Relaxed point defects in ZnLi4Ge2Te3S4 (Cc)

Each is one defect in a periodic cell, named by the atoms that it adds and removes. Nearby atoms may have rearranged, and its site needn't be the most stable one. Unless it was free, the lattice is the bulk crystal's, which may come from another functional.

Zn in place of one Te atom (Ge8Li16S16Te11Zn5, charge +2), loosely relaxed in r2SCAN+rVV10:
56
Lattice="-8.9045 3.538 -0.0103 0.4029 0 -10.4773 -8.9045 -10.6139 -0.0103" pbc="T T T"
Zn -8.461 -2.554 -10.356
S -5.406 -5.868 -10.251
S -5.46 1.247 -10.149
Zn -8.02 -8.81 -9.894
S -10.317 -8.76 -9.663
Li -13.537 -4.458 -9.585
S -10.371 -1.414 -9.588
Li -4.858 -1.044 -9.613
S -6.604 -2.614 -8.953
Li -10.355 -6.161 -8.854
Li -10.171 0.864 -8.81
S -15.206 -6.012 -8.737
Ge -6.052 -4.73 -8.478
Ge -6.016 2.378 -8.358
S -2.966 -1.156 -8.076
S -11.835 -4.519 -7.981
Ge -11.078 -2.477 -7.741
Ge -2.186 0.833 -7.696
Te -7.983 -6.043 -7.365
Te -7.913 1.064 -7.267
Li -6.924 -1.508 -6.86
Li -6.948 -8.466 -6.724
Te -12.882 -8.127 -6.73
Te -4.142 -4.632 -6.681
Te -9.335 -9.383 -5.886
Te -9.339 -2.183 -5.89
Li -12.333 -5.344 -5.817
Li -3.464 -1.993 -5.846
Zn -8.639 -4.595 -5.187
Zn -8.678 2.355 -5.075
S -5.55 -1.264 -4.937
S -14.508 -4.946 -4.836
Li -5.037 -6.153 -4.365
Li -5.093 1.017 -4.38
S -10.529 -5.711 -4.302
S -10.581 1.294 -4.259
Li -10.676 -8.075 -3.852
S -6.777 -4.522 -3.748
Li -10.468 -1.081 -3.681
S -6.904 2.432 -3.52
Ge -6.227 -2.407 -3.197
Ge -15.142 -6.102 -3.1
S -12.102 -2.593 -2.826
S -3.227 0.929 -2.778
Ge -11.286 -4.595 -2.512
Ge -2.254 -1.215 -2.337
Te -8.245 -1.207 -2.054
Te -8.238 -8.259 -2
Li -7.235 -5.491 -1.625
Li -7.375 1.29 -1.478
Te -13.208 -6.033 -1.369
Te -4.304 -2.534 -1.382
Zn -10.268 -9.832 -1.342
Li -12.799 -8.661 -0.716
Li -12.584 -1.684 -0.674
Te -9.634 -4.976 -0.551

Zn in place of one Te atom (Ge8Li16S16Te11Zn5, charge +4), loosely relaxed in r2SCAN+rVV10:
56
Lattice="-8.9045 3.538 -0.0103 0.4029 0 -10.4773 -8.9045 -10.6139 -0.0103" pbc="T T T"
S -5.333 -5.848 -10.253
Zn -8.445 -2.57 -10.296
S -5.566 1.19 -10.043
Zn -7.94 -8.798 -9.941
S -10.234 -8.716 -9.695
Li -13.479 -4.47 -9.573
S -10.297 -1.361 -9.541
Li -4.85 -1.03 -9.517
Li -10.299 -6.173 -8.85
S -6.552 -2.631 -8.938
S -15.188 -6.001 -8.703
Li -9.954 0.833 -8.669
Ge -6.004 -4.757 -8.469
Ge -6.022 2.413 -8.286
S -2.829 -1.17 -8.201
S -11.743 -4.499 -7.991
Ge -11.003 -2.464 -7.728
Ge -2.124 0.83 -7.746
Te -7.947 -6.035 -7.35
Te -7.781 1.024 -7.006
Te -12.76 -8.056 -6.806
Li -6.793 -1.601 -6.817
Li -6.918 -8.442 -6.7
Te -4.117 -4.716 -6.635
Li -3.25 -2.192 -6.094
Te -9.334 -9.319 -5.883
Li -12.208 -5.172 -5.783
Te -9.278 -2.16 -5.833
Zn -8.652 -4.612 -5.21
Zn -8.713 2.493 -4.992
S -14.43 -5.094 -4.869
Li -5.585 1.18 -4.853
S -5.22 -1.278 -4.583
Li -13.972 -2.742 -4.363
Li -11.118 -8.015 -4.275
S -10.479 -5.733 -4.264
S -10.594 1.292 -4.204
S -6.77 -4.523 -3.779
Li -10.604 -1.157 -3.684
S -7.007 2.455 -3.386
Ge -3.362 -1.226 -3.196
Ge -15.077 -6.125 -3.071
Ge -6.358 -2.518 -2.966
S -12.162 -2.685 -2.791
S -3.294 0.978 -2.729
Ge -11.253 -4.645 -2.47
Te -8.338 -1.215 -2.056
Te -8.08 -8.139 -2.008
Zn -10.326 -9.246 -1.566
Li -7.184 -5.464 -1.61
Li -7.377 1.235 -1.409
Te -13.129 -6.125 -1.344
Te -4.362 -2.612 -1.259
Li -12.457 -1.822 -0.609
Li -12.887 -8.742 -0.508
Te -9.593 -4.972 -0.541

Zn in place of one Te atom (Ge8Li16S16Te11Zn5, charge -2), loosely relaxed in r2SCAN+rVV10:
56
Lattice="-8.9045 3.538 -0.0103 0.4029 0 -10.4773 -8.9045 -10.6139 -0.0103" pbc="T T T"
Zn -8.409 -9.379 -10.362
Zn -8.582 -2.44 -10.429
S -5.52 -5.78 -10.226
S -5.252 1.219 -10.117
S -10.222 -8.157 -9.648
S -10.447 -1.417 -9.577
Li -13.739 -4.428 -9.545
Li -4.876 -1.143 -9.421
S -6.808 -2.527 -9.015
S -15.447 -6.085 -8.939
Li -10.27 -5.927 -8.798
Li -10.258 0.849 -8.801
Ge -6.062 -4.588 -8.361
Ge -5.963 2.406 -8.374
Ge -2.145 0.83 -8.128
S -11.933 -4.451 -7.976
S -3.341 -2 -7.78
Ge -11.265 -2.349 -7.617
Zn -3.933 -4.09 -7.423
Te -7.976 -5.998 -7.295
Te -7.905 1.079 -7.292
Li -6.917 -1.477 -6.875
Li -7.069 -8.537 -6.828
Te -12.892 -8.2 -6.712
Te -9.441 -9.353 -5.915
Li -12.341 -5.554 -5.932
Te -9.319 -2.203 -5.88
Li -3.297 -1.426 -5.581
Zn -8.655 -4.611 -5.183
Zn -8.657 2.473 -5.135
S -14.448 -4.902 -4.992
S -5.555 -1.252 -4.901
Li -5.033 1.044 -4.369
S -10.571 -5.723 -4.305
S -10.521 1.324 -4.155
Li -5.17 -6.248 -4.144
Li -10.433 -8.138 -3.714
S -6.772 -4.483 -3.726
Li -10.4 -1.089 -3.679
S -6.836 2.508 -3.611
Ge -15.181 -5.978 -3.218
Ge -6.25 -2.362 -3.145
S -12.113 -2.559 -2.837
S -3.178 0.961 -2.769
Ge -11.332 -4.604 -2.524
Ge -2.386 -1.058 -2.376
Te -8.171 -8.145 -2.136
Te -8.187 -1.04 -2.063
Li -7.258 -5.605 -1.652
Li -7.192 1.444 -1.451
Te -13.246 -6.042 -1.442
Te -4.328 -2.517 -1.359
Li -12.453 -8.663 -0.618
Te -9.613 -4.877 -0.636
Li -12.665 -1.731 -0.617
Te -9.609 2.268 -0.422

Zn in place of one Te atom (Ge8Li16S16Te11Zn5, charge -4), loosely relaxed in r2SCAN+rVV10:
56
Lattice="-8.9045 3.538 -0.0103 0.4029 0 -10.4773 -8.9045 -10.6139 -0.0103" pbc="T T T"
Zn -8.543 -2.455 -10.398
Zn -8.437 -9.387 -10.321
S -5.36 -5.811 -10.264
S -5.272 1.192 -10.082
S -10.445 -1.451 -9.663
S -10.273 -8.222 -9.581
Li -13.704 -4.463 -9.561
Li -4.782 -1.158 -9.335
S -6.702 -2.521 -9.07
S -15.46 -6.084 -8.912
Li -10.226 -5.958 -8.789
Li -10.313 0.751 -8.788
Ge -5.842 -4.579 -8.351
Ge -5.986 2.397 -8.342
S -11.92 -4.526 -8.006
Ge -2.194 0.746 -8.033
Ge -11.379 -2.333 -7.68
S -3.363 -2.174 -7.703
Te -7.911 -5.977 -7.353
Te -7.917 1.049 -7.254
Li -6.823 -1.558 -6.886
Li -7.056 -8.487 -6.821
Te -12.913 -8.198 -6.66
Zn -4.05 -4.213 -6.692
Te -9.28 -2.228 -6
Te -9.419 -9.336 -5.909
Li -12.341 -5.515 -5.913
Li -3.481 -1.917 -5.465
Zn -8.647 -4.616 -5.223
Zn -8.638 2.503 -5.121
S -14.455 -4.832 -4.976
S -5.614 -1.195 -4.826
Li -5.034 -5.88 -4.613
S -10.549 -5.721 -4.31
Li -4.996 1.062 -4.31
S -10.485 1.405 -4.115
Li -10.456 -1.047 -3.9
Li -10.412 -8.099 -3.708
S -6.866 -4.495 -3.644
S -6.822 2.551 -3.6
Ge -15.161 -5.918 -3.199
Ge -6.345 -2.366 -3.119
S -12.102 -2.502 -3.037
S -3.148 1.022 -2.717
Ge -11.303 -4.521 -2.534
Ge -2.388 -1.021 -2.339
Te -8.189 -8.145 -2.097
Te -8.278 -1.027 -2.085
Li -7.201 -5.645 -1.579
Te -13.25 -6.028 -1.429
Li -7.209 1.422 -1.444
Te -4.365 -2.447 -1.337
Li -12.6 -1.671 -0.795
Li -12.499 -8.623 -0.58
Te -9.575 -4.901 -0.598
Te -9.627 2.269 -0.383

Zn in place of one Te atom (Ge8Li16S16Te11Zn5, charge +1, atomic moments summing to 0.6 μB), loosely relaxed in r2SCAN+rVV10:
56
Lattice="-8.9045 3.538 -0.0103 0.4029 0 -10.4773 -8.9045 -10.6139 -0.0103" pbc="T T T"
Zn -8.458 -2.544 -10.358
S -5.412 -5.879 -10.227
S -5.454 1.287 -10.119
Zn -7.987 -8.804 -9.967
S -10.254 -8.728 -9.777
Li -13.542 -4.482 -9.581
S -10.372 -1.416 -9.572
Li -4.864 -1.024 -9.592
Li -10.325 -6.221 -8.922
S -6.608 -2.616 -8.939
Li -10.221 0.858 -8.783
S -15.231 -5.986 -8.716
Ge -6.071 -4.74 -8.454
Ge -6.022 2.407 -8.312
S -3.033 -1.247 -8.052
S -11.795 -4.559 -8.018
Ge -11.076 -2.512 -7.743
Ge -2.219 0.799 -7.706
Te -8 -6.049 -7.346
Te -7.958 1.093 -7.281
Li -6.934 -1.465 -6.864
Li -6.992 -8.487 -6.683
Te -4.145 -4.687 -6.664
Te -12.966 -8.108 -6.642
Li -12.34 -5.412 -5.87
Te -9.335 -2.205 -5.884
Te -9.346 -9.366 -5.789
Li -3.456 -2.028 -5.832
Zn -8.645 -4.62 -5.174
Zn -8.676 2.383 -5.062
S -14.441 -4.86 -4.888
S -5.554 -1.302 -4.936
Li -5.094 0.998 -4.43
Li -5.009 -6.126 -4.329
S -10.548 -5.704 -4.298
S -10.576 1.287 -4.245
Li -10.691 -8.069 -3.821
S -6.786 -4.528 -3.724
Li -10.444 -1.073 -3.673
S -6.853 2.426 -3.566
Ge -15.106 -6.078 -3.197
Ge -6.229 -2.413 -3.176
S -12.081 -2.56 -2.793
S -3.269 0.907 -2.797
Ge -11.285 -4.578 -2.506
Ge -2.232 -1.208 -2.32
Te -8.212 -8.299 -2.058
Te -8.226 -1.157 -2.04
Li -7.234 -5.574 -1.631
Li -7.326 1.356 -1.488
Zn -10.296 -9.748 -1.389
Te -13.206 -6.027 -1.392
Te -4.305 -2.521 -1.37
Li -12.784 -8.651 -0.712
Te -9.607 -4.96 -0.577
Li -12.598 -1.662 -0.647

Zn in place of one Te atom (Ge8Li16S16Te11Zn5, charge +3, atomic moments summing to 0.6 μB), loosely relaxed in r2SCAN+rVV10:
56
Lattice="-8.9045 3.538 -0.0103 0.4029 0 -10.4773 -8.9045 -10.6139 -0.0103" pbc="T T T"
Zn -8.423 -2.557 -10.297
S -5.368 -5.905 -10.191
S -5.536 1.19 -10.071
Zn -7.944 -8.789 -9.959
S -10.236 -8.673 -9.691
Li -13.491 -4.504 -9.541
S -10.319 -1.391 -9.548
Li -4.864 -1.057 -9.536
Li -10.279 -6.179 -8.86
S -6.576 -2.635 -8.871
S -15.212 -6.012 -8.704
Li -9.999 0.824 -8.695
Ge -6.027 -4.767 -8.429
Ge -6.032 2.395 -8.314
S -2.846 -1.155 -8.189
S -11.737 -4.524 -7.986
Ge -2.12 0.84 -7.752
Ge -11.004 -2.482 -7.721
Te -7.962 -6.049 -7.326
Te -7.79 1.017 -7.051
Te -12.785 -8.065 -6.811
Li -6.937 -8.458 -6.694
Li -6.796 -1.615 -6.734
Te -4.113 -4.713 -6.637
Li -3.279 -2.16 -6.072
Te -9.345 -9.335 -5.877
Li -12.212 -5.196 -5.788
Te -9.306 -2.167 -5.822
Zn -8.64 -4.607 -5.189
Zn -8.704 2.472 -5.005
S -14.416 -5.071 -4.88
Li -5.57 1.132 -4.857
S -5.267 -1.295 -4.695
Li -13.97 -2.723 -4.363
Li -11.115 -8.011 -4.258
S -10.486 -5.728 -4.265
S -10.557 1.282 -4.249
S -6.774 -4.551 -3.774
Li -10.588 -1.113 -3.659
S -6.974 2.462 -3.416
Ge -3.348 -1.228 -3.205
Ge -15.072 -6.107 -3.081
Ge -6.298 -2.518 -2.995
S -12.153 -2.666 -2.79
S -3.259 1.033 -2.726
Ge -11.254 -4.633 -2.471
Te -8.328 -1.211 -2.059
Te -8.057 -8.115 -2
Zn -10.327 -9.168 -1.583
Li -7.137 -5.436 -1.588
Li -7.363 1.233 -1.44
Te -13.151 -6.102 -1.323
Te -4.338 -2.64 -1.205
Li -12.859 -8.736 -0.55
Li -12.518 -1.807 -0.61
Te -9.567 -4.976 -0.54

Zn in place of one Te atom (Ge8Li16S16Te11Zn5, charge -1, atomic moments summing to 0.7 μB), loosely relaxed in r2SCAN+rVV10:
56
Lattice="-8.9045 3.538 -0.0103 0.4029 0 -10.4773 -8.9045 -10.6139 -0.0103" pbc="T T T"
Zn -8.618 -2.456 -10.465
Zn -8.402 -9.435 -10.362
S -5.475 -5.748 -10.216
S -5.252 1.221 -10.13
Li -13.721 -4.433 -9.556
S -10.457 -1.41 -9.57
S -10.249 -8.287 -9.541
Li -4.961 -1.133 -9.545
S -15.429 -6.103 -8.956
S -6.856 -2.509 -9.021
Li -10.278 0.885 -8.844
Li -10.241 -5.965 -8.74
Ge -6.026 -4.52 -8.4
Ge -5.989 2.385 -8.394
S -11.923 -4.454 -7.966
S -3.387 -1.837 -7.868
Ge -2.131 0.865 -7.91
Ge -11.264 -2.349 -7.608
Zn -3.842 -4.003 -7.502
Te -7.865 -6 -7.265
Te -7.942 1.1 -7.3
Li -6.987 -8.564 -6.852
Li -6.958 -1.452 -6.876
Te -12.931 -8.229 -6.693
Te -9.372 -9.332 -5.887
Li -12.331 -5.541 -5.908
Te -9.341 -2.203 -5.867
Li -3.344 -1.396 -5.603
Zn -8.651 -4.597 -5.175
Zn -8.635 2.464 -5.116
S -14.449 -4.936 -4.966
S -5.588 -1.25 -4.918
S -10.552 -5.736 -4.307
Li -5.056 1.023 -4.331
Li -5.164 -6.254 -4.168
S -10.539 1.35 -4.209
Li -10.435 -8.132 -3.681
S -6.777 -4.494 -3.721
Li -10.423 -1.063 -3.682
S -6.842 2.494 -3.594
Ge -15.174 -5.997 -3.181
Ge -6.268 -2.372 -3.162
S -12.106 -2.581 -2.848
S -3.179 0.97 -2.771
Ge -11.332 -4.623 -2.524
Ge -2.394 -1.055 -2.408
Te -8.163 -8.152 -2.107
Te -8.201 -1.054 -2.074
Li -7.251 -5.592 -1.641
Li -7.198 1.416 -1.456
Te -13.234 -6.057 -1.415
Te -4.325 -2.53 -1.391
Li -12.63 -1.72 -0.656
Li -12.454 -8.68 -0.608
Te -9.633 -4.919 -0.61
Te -9.613 2.25 -0.459

Zn in place of one Ge atom (Ge7Li16S16Te12Zn5, charge -2), loosely relaxed in r2SCAN+rVV10:
56
Lattice="-8.9045 3.538 -0.0103 0.4029 0 -10.4773 -8.9045 -10.6139 -0.0103" pbc="T T T"
Zn -8.467 -9.487 -10.369
Zn -8.459 -2.422 -10.443
S -5.327 -5.747 -10.169
S -5.362 1.296 -10.17
Li -13.725 -4.485 -9.617
Li -4.803 -1.017 -9.647
S -10.387 -8.4 -9.488
S -10.375 -1.408 -9.488
Li -10.281 1.005 -8.987
S -15.5 -6.05 -8.932
S -6.627 -2.521 -8.938
Li -10.31 -6.033 -8.833
Ge -6.045 -4.615 -8.417
Ge -6.075 2.426 -8.421
S -2.953 -0.966 -8.055
S -11.945 -4.506 -7.998
Ge -11.124 -9.557 -7.714
Ge -11.118 -2.479 -7.675
Te -7.969 -5.962 -7.354
Te -8.011 1.133 -7.33
Li -7.016 -8.469 -6.85
Li -6.997 -1.389 -6.838
Te -13.032 -8.088 -6.656
Te -4.112 -4.524 -6.616
Li -12.355 -5.442 -5.861
Li -3.463 -1.801 -5.861
Te -9.379 -9.27 -5.841
Te -9.387 -2.233 -5.804
Zn -8.593 -4.668 -5.069
S -5.539 -1.235 -5.087
Zn -8.679 2.44 -5.106
S -14.496 -4.916 -4.958
Li -5.114 -6.149 -4.359
S -10.594 -5.736 -4.288
S -1.682 -2.155 -4.262
Li -5.032 0.892 -4.345
S -6.809 -4.665 -3.707
S -6.829 2.505 -3.652
Li -10.441 -8.094 -3.6
Li -10.485 -0.994 -3.554
Zn -6.266 -2.448 -3.325
Ge -15.195 -5.994 -3.168
S -12.155 -2.599 -2.793
S -3.175 0.993 -2.771
Ge -11.32 -4.603 -2.487
Ge -2.444 -1.072 -2.424
Te -8.251 -1.151 -2.076
Te -8.147 -8.113 -2.039
Li -7.168 -5.55 -1.603
Li -7.252 1.275 -1.589
Te -13.232 -6.082 -1.413
Te -4.301 -2.498 -1.393
Li -12.521 -1.533 -0.652
Li -12.543 -8.745 -0.627
Te -9.614 -4.921 -0.564
Te -9.523 2.265 -0.592

Zn in place of one Ge atom (Ge7Li16S16Te12Zn5, charge -1, atomic moments summing to 0.6 μB), loosely relaxed in r2SCAN+rVV10:
56
Lattice="-8.9045 3.538 -0.0103 0.4029 0 -10.4773 -8.9045 -10.6139 -0.0103" pbc="T T T"
Zn -8.483 -9.555 -10.369
Zn -8.492 -2.441 -10.361
S -5.356 -5.766 -10.18
S -5.363 1.312 -10.144
Li -13.748 -4.497 -9.615
S -10.382 -8.438 -9.508
S -10.413 -1.37 -9.508
Li -4.839 -0.963 -9.548
S -15.525 -6.059 -8.934
Li -10.331 -6.059 -8.856
S -6.626 -2.542 -8.921
Li -10.252 0.998 -8.887
Ge -6.068 -4.651 -8.418
Ge -6.068 2.443 -8.394
S -11.946 -4.5 -8.012
S -2.951 -0.973 -8.045
Ge -11.117 -9.562 -7.714
Ge -11.144 -2.474 -7.697
Te -7.998 -6 -7.368
Te -7.984 1.12 -7.303
Li -6.963 -1.392 -6.853
Li -7.018 -8.486 -6.843
Te -13.008 -8.069 -6.662
Te -4.131 -4.535 -6.621
Li -12.359 -5.415 -5.864
Te -9.351 -2.248 -5.86
Li -3.43 -1.843 -5.88
Te -9.383 -9.293 -5.838
Zn -8.631 -4.707 -5.121
S -5.497 -1.203 -5.097
Zn -8.689 2.431 -5.094
S -14.494 -4.88 -4.953
Li -5.019 0.952 -4.364
Li -5.085 -6.129 -4.346
S -10.612 -5.718 -4.282
S -10.59 1.334 -4.233
S -6.86 -4.708 -3.716
S -6.821 2.526 -3.66
Li -10.434 -8.075 -3.622
Li -10.346 -1.052 -3.598
Zn -6.24 -2.551 -3.501
Ge -15.192 -5.969 -3.174
S -12.077 -2.536 -2.805
S -3.171 1.017 -2.79
Ge -11.319 -4.577 -2.482
Ge -2.485 -1.048 -2.446
Te -8.179 -8.155 -2.028
Te -7.984 -1.131 -1.945
Li -7.214 -5.594 -1.596
Li -7.203 1.418 -1.564
Te -13.226 -6.047 -1.422
Te -4.452 -2.385 -1.386
Li -12.59 -1.532 -0.664
Li -12.552 -8.737 -0.632
Te -9.623 -4.892 -0.564
Te -9.6 2.181 -0.596

Ge in place of one S atom (Ge9Li16S15Te12Zn4, charge -2), relaxed in r2SCAN+rVV10:
56
Lattice="-8.9045 3.538 -0.0103 0.4029 0 -10.4773 -8.9045 -10.6139 -0.0103" pbc="T T T"
Zn -8.498 -9.485 -10.293
Zn -8.527 -2.537 -10.304
S -5.471 1.557 -10.332
Li -5.329 -0.894 -10.178
S -5.314 -5.808 -10.099
S -10.367 -8.376 -9.486
Li -13.689 -4.535 -9.514
S -10.401 -1.413 -9.426
S -15.548 -5.97 -8.87
S -6.66 -2.608 -8.916
Li -10.282 -6.112 -8.753
Li -10.391 0.893 -8.734
Ge -6.041 2.519 -8.437
Ge -6.045 -4.677 -8.348
Ge -3.552 -1.119 -8.167
S -11.857 -4.545 -7.924
Ge -2.307 0.936 -7.778
Ge -11.101 -2.507 -7.609
Te -7.961 -6.035 -7.262
Te -7.99 1.213 -7.33
Li -6.876 -1.27 -6.941
Te -12.947 -7.881 -6.773
Li -7.03 -8.542 -6.715
Te -4.147 -4.69 -6.479
S -4.722 -0.942 -6.157
Li -2.927 -2.283 -5.921
Te -9.452 -9.196 -5.812
Li -12.36 -5.372 -5.775
Te -9.253 -2.22 -5.783
Zn -8.63 -4.695 -5.057
Zn -8.603 2.602 -5.124
S -14.48 -4.839 -4.855
Li -4.845 0.976 -4.694
Li -5.105 -6.124 -4.189
S -10.585 -5.734 -4.225
S -10.35 1.358 -4.144
S -6.757 2.494 -3.671
Li -10.466 -8.125 -3.553
S -6.857 -4.587 -3.601
Ge -6.328 -2.292 -3.577
Li -10.342 -1.028 -3.483
Ge -15.155 -6.013 -3.121
S -3.26 0.945 -2.808
S -12.068 -2.567 -2.733
Ge -11.322 -4.613 -2.423
Ge -2.455 -1.078 -2.44
Te -8.157 -8.201 -2.001
Te -8.159 -1.164 -1.869
Te -4.399 -2.585 -1.621
Li -7.489 1.468 -1.594
Li -7.185 -5.622 -1.502
Te -13.197 -6.09 -1.362
Li -12.508 -8.828 -0.588
Li -12.547 -1.573 -0.592
Te -9.622 -4.959 -0.516
Te -9.788 2.265 -0.395

Ge in place of one S atom (Ge9Li16S15Te12Zn4, charge -1, atomic moments summing to 0.5 μB), loosely relaxed in r2SCAN+rVV10:
56
Lattice="-8.9045 3.538 -0.0103 0.4029 0 -10.4773 -8.9045 -10.6139 -0.0103" pbc="T T T"
Li -5.53 -1.055 -10.375
Zn -8.491 -9.461 -10.316
Zn -8.515 -2.555 -10.312
S -5.39 1.392 -10.205
S -5.329 -5.811 -10.11
S -10.35 -8.317 -9.517
Li -13.694 -4.534 -9.514
S -10.398 -1.435 -9.445
S -15.54 -6.012 -8.899
S -6.672 -2.609 -8.872
Li -10.276 -6.065 -8.75
Li -10.334 0.852 -8.796
Ge -6.056 -4.693 -8.357
Ge -6.056 2.486 -8.407
Ge -3.541 -1.063 -8.161
S -11.869 -4.525 -7.916
Ge -11.179 -9.548 -7.792
Ge -11.085 -2.503 -7.608
Te -7.955 -6.03 -7.261
Te -7.994 1.184 -7.276
Li -6.899 -1.323 -6.872
Li -7.034 -8.545 -6.754
Te -12.955 -7.826 -6.768
Te -4.141 -4.677 -6.514
S -4.701 -0.836 -6.226
Te -9.456 -9.232 -5.823
Li -12.345 -5.31 -5.751
Li -3.036 -2.304 -5.757
Te -9.284 -2.227 -5.774
Zn -8.634 -4.701 -5.059
Zn -8.599 2.581 -5.088
S -14.493 -4.837 -4.889
Li -4.837 1.051 -4.674
Li -5.103 -6.124 -4.209
S -10.584 -5.749 -4.226
S -10.346 1.353 -4.105
S -6.747 2.503 -3.653
Li -10.486 -8.132 -3.563
S -6.853 -4.588 -3.614
Ge -6.329 -2.31 -3.579
Li -10.355 -1.036 -3.468
Ge -15.161 -5.989 -3.141
S -3.271 0.946 -2.789
S -12.071 -2.578 -2.746
Ge -11.308 -4.613 -2.431
Ge -2.45 -1.064 -2.415
Te -8.17 -8.18 -2.026
Te -8.147 -1.146 -1.874
Te -4.36 -2.618 -1.639
Li -7.183 -5.626 -1.52
Li -7.387 1.466 -1.542
Te -13.218 -6.072 -1.363
Li -12.513 -8.745 -0.613
Li -12.552 -1.62 -0.601
Te -9.606 -4.972 -0.514
Te -9.742 2.258 -0.393

Ge in place of one Te atom (Ge9Li16S16Te11Zn4, charge -2), loosely relaxed in r2SCAN+rVV10:
56
Lattice="-8.9045 3.538 -0.0103 0.4029 0 -10.4773 -8.9045 -10.6139 -0.0103" pbc="T T T"
Zn -8.486 -9.526 -10.362
Zn -8.46 -2.497 -10.333
S -5.362 -5.774 -10.2
S -5.355 1.281 -10.157
Li -13.727 -4.472 -9.577
S -10.37 -1.438 -9.579
S -10.391 -8.426 -9.521
Li -4.847 -1.019 -9.532
S -6.605 -2.547 -8.965
S -15.526 -6.071 -8.936
Li -10.242 -6.039 -8.819
Li -10.406 0.837 -8.763
Ge -6.078 2.422 -8.405
Ge -5.77 -4.602 -8.31
S -11.892 -4.512 -8.068
S -3.031 -1.044 -7.928
Ge -11.143 -9.597 -7.729
Ge -11.34 -2.356 -7.696
Te -7.915 -5.92 -7.377
Te -7.969 1.058 -7.298
Li -7.03 -8.42 -6.852
Li -6.986 -1.513 -6.856
Te -13.028 -8.069 -6.653
Ge -4.028 -4.439 -6.626
Te -9.381 -9.302 -5.858
Li -12.336 -5.363 -5.919
Te -9.393 -2.209 -5.914
Li -3.469 -2.035 -5.829
Zn -8.643 -4.599 -5.231
Zn -8.678 2.443 -5.138
S -14.482 -4.83 -4.961
S -5.569 -1.278 -4.934
Li -4.952 -5.981 -4.566
Li -5.029 0.988 -4.361
S -10.56 -5.721 -4.319
S -10.566 1.348 -4.25
Li -10.442 -8.092 -3.651
S -6.816 -4.534 -3.707
Li -10.463 -1.076 -3.718
S -6.834 2.526 -3.654
Ge -15.169 -5.958 -3.205
Ge -6.294 -2.418 -3.202
S -12.11 -2.59 -2.829
S -3.183 0.974 -2.776
Ge -11.291 -4.6 -2.514
Ge -2.419 -1.072 -2.45
Te -8.177 -8.163 -2.057
Te -8.212 -1.113 -2.063
Li -7.156 -5.635 -1.605
Li -7.251 1.405 -1.548
Te -13.22 -6.061 -1.443
Te -4.34 -2.529 -1.417
Li -12.555 -8.716 -0.633
Te -9.571 -4.937 -0.606
Li -12.551 -1.716 -0.642
Te -9.643 2.183 -0.496

Ge in place of one Te atom (Ge9Li16S16Te11Zn4, charge -1, atomic moments summing to 0.4 μB), loosely relaxed in r2SCAN+rVV10:
56
Lattice="-8.9045 3.538 -0.0103 0.4029 0 -10.4773 -8.9045 -10.6139 -0.0103" pbc="T T T"
Zn -8.479 -9.537 -10.359
Zn -8.479 -2.479 -10.336
S -5.372 -5.775 -10.242
S -5.354 1.294 -10.169
Li -13.729 -4.476 -9.602
Li -4.851 -0.992 -9.577
S -10.391 -8.455 -9.49
S -10.394 -1.397 -9.548
S -6.602 -2.54 -8.973
S -15.515 -6.071 -8.939
Li -10.253 -6.048 -8.803
Li -10.299 0.935 -8.839
Ge -5.857 -4.62 -8.383
Ge -6.075 2.421 -8.414
S -11.917 -4.513 -8.041
S -3.023 -1.024 -7.969
Ge -11.132 -9.602 -7.706
Ge -11.303 -2.393 -7.7
Te -7.882 -5.936 -7.365
Te -7.957 1.062 -7.3
Li -7.019 -8.453 -6.856
Li -6.99 -1.502 -6.86
Ge -4.09 -4.474 -6.671
Te -13.022 -8.097 -6.645
Li -12.335 -5.403 -5.892
Te -9.401 -2.204 -5.918
Te -9.376 -9.309 -5.844
Li -3.476 -1.974 -5.801
Zn -8.642 -4.591 -5.227
Zn -8.661 2.432 -5.127
S -14.487 -4.85 -4.957
S -5.584 -1.276 -4.934
Li -5.027 -6.069 -4.401
S -10.545 -5.713 -4.311
Li -5.031 0.982 -4.343
S -10.566 1.351 -4.259
S -6.819 -4.53 -3.715
Li -10.441 -1.06 -3.705
S -6.821 2.525 -3.658
Li -10.452 -8.087 -3.639
Ge -15.168 -5.965 -3.187
Ge -6.284 -2.417 -3.19
S -12.092 -2.581 -2.839
S -3.185 0.973 -2.774
Ge -11.295 -4.602 -2.508
Ge -2.414 -1.068 -2.454
Te -8.179 -8.167 -2.054
Te -8.209 -1.104 -2.053
Li -7.205 -5.63 -1.618
Li -7.225 1.403 -1.565
Te -13.214 -6.058 -1.441
Te -4.327 -2.527 -1.422
Li -12.548 -1.701 -0.658
Li -12.549 -8.717 -0.629
Te -9.595 -4.914 -0.585
Te -9.604 2.179 -0.544
